Relaxed surfaces of MgAlSi (Pnma)

Miller indices refer to the conventional cell with roughly a = 6.7 Å, b = 4.0 Å, c = 8.1 Å. A slab's termination, or an adsorbate's site, needn't be the most stable one. Unless it was free, the lattice is the bulk crystal's, which may come from another functional.

A (001) slab (4 Al, 4 Mg and 4 Si atoms), relaxed in RPBE:
12
Lattice="4.0628 0 0 0 6.6478 0 0 0 21.1922" pbc="T T F"
Mg 1.016 3.481 7.336
Si 3.047 1.58 7.654
Al 3.047 5.671 7.912
Al 1.016 1.005 9.097
Si 1.016 5.095 9.583
Mg 3.047 3.113 9.997
Mg 3.047 6.437 11.195
Si 1.016 1.771 11.61
Al 1.016 4.329 12.095
Al 3.047 2.347 13.281
Si 3.047 4.903 13.538
Mg 1.016 0.157 13.856
